Relaxed surfaces of TlCuZrS3 (Cmcm)

Miller indices refer to the conventional cell with roughly a = 3.7 Å, b = 14.2 Å, c = 9.8 Å. A slab's termination, or an adsorbate's site, needn't be the most stable one. Unless it was free, the lattice is the bulk crystal's, which may come from another functional.

A (010) slab (4 Cu, 12 S, 4 Tl and 4 Zr atoms), relaxed in r2SCAN:
24
Lattice="3.7326 0 0 0 9.8089 0 0 0 29.4174" pbc="T T F"
Tl 0 2.452 7.926
S 1.866 0.5 9.426
S 1.866 4.405 9.426
S 0 7.357 10.281
Cu 1.866 2.452 10.612
Zr 0 4.959 11.171
Zr 0 9.754 11.171
Cu 1.866 7.357 11.668
S 0 2.452 12.008
S 1.866 5.417 12.887
S 1.866 9.296 12.887
Tl 1.866 2.452 14.559
Tl 0 7.357 14.859
S 0 0.513 16.531
S 0 4.392 16.531
S 1.866 7.357 17.409
Cu 0 2.452 17.749
Zr 1.866 0.055 18.246
Zr 1.866 4.85 18.246
Cu 0 7.357 18.805
S 1.866 2.452 19.137
S 0 5.404 19.991
S 0 9.309 19.991
Tl 1.866 7.357 21.491

A (010) slab (4 Cu, 12 S, 4 Tl and 4 Zr atoms), relaxed in r2SCAN:
24
Lattice="3.7326 0 0 0 9.8089 0 0 0 29.0367" pbc="T T F"
Tl 0 7.357 7.911
S 0 0.484 9.236
S 0 4.421 9.236
S 1.866 7.357 10.122
Cu 0 2.452 10.369
Zr 1.866 0.055 10.94
Zr 1.866 4.849 10.94
Cu 0 7.357 11.566
S 1.866 2.452 11.8
S 0 5.398 12.688
S 0 9.316 12.688
Tl 0 2.452 14.465
Tl 1.866 7.357 14.572
S 1.866 0.493 16.349
S 1.866 4.411 16.349
S 0 7.357 17.236
Cu 1.866 2.452 17.471
Zr 0 4.959 18.097
Zr 0 9.754 18.097
Cu 1.866 7.357 18.668
S 0 2.452 18.915
S 1.866 5.388 19.801
S 1.866 9.325 19.801
Tl 1.866 2.452 21.126

A (010) slab (8 Cu, 24 S, 8 Tl and 8 Zr atoms), relaxed in r2SCAN:
48
Lattice="7.4651 0 0 0 9.8089 0 0 0 29.4174" pbc="T T F"
Tl 7.398 2.452 7.877
Tl 1.851 7.357 8.078
S 1.847 0.498 9.417
S 5.618 0.506 9.441
S 1.847 4.406 9.417
S 5.618 4.399 9.441
S 3.752 7.357 10.274
S 7.45 7.357 10.305
Cu 1.863 2.452 10.597
Cu 5.598 2.452 10.605
Zr 3.74 0.01 11.133
Zr 3.74 4.895 11.133
Zr 7.461 4.908 11.171
Zr 7.461 9.805 11.171
Cu 1.878 7.357 11.683
Cu 5.591 7.357 11.704
S 0.008 2.452 12.026
S 3.724 2.452 11.993
S 1.883 5.411 12.879
S 5.582 5.414 12.881
S 1.883 9.302 12.879
S 5.582 9.299 12.881
Tl 1.863 2.452 14.601
Tl 5.603 2.452 14.63
Tl 0.003 7.357 14.816
Tl 3.728 7.357 14.787
S 3.749 0.51 16.537
S 7.448 0.506 16.538
S 3.749 4.395 16.537
S 7.448 4.398 16.538
S 1.858 7.357 17.391
S 5.607 7.357 17.425
Cu 3.74 2.452 17.714
Cu 7.453 2.452 17.735
Zr 1.87 0.003 18.246
Zr 1.87 4.901 18.246
Zr 5.591 4.914 18.284
Zr 5.591 9.799 18.284
Cu 0.004 7.357 18.82
Cu 3.734 7.357 18.812
S 1.882 2.452 19.112
S 5.58 2.452 19.144
S 0.019 5.403 20
S 3.714 5.41 19.976
S 0.019 9.311 20
S 3.714 9.303 19.976
Tl 0.015 2.452 21.339
Tl 1.933 7.357 21.54
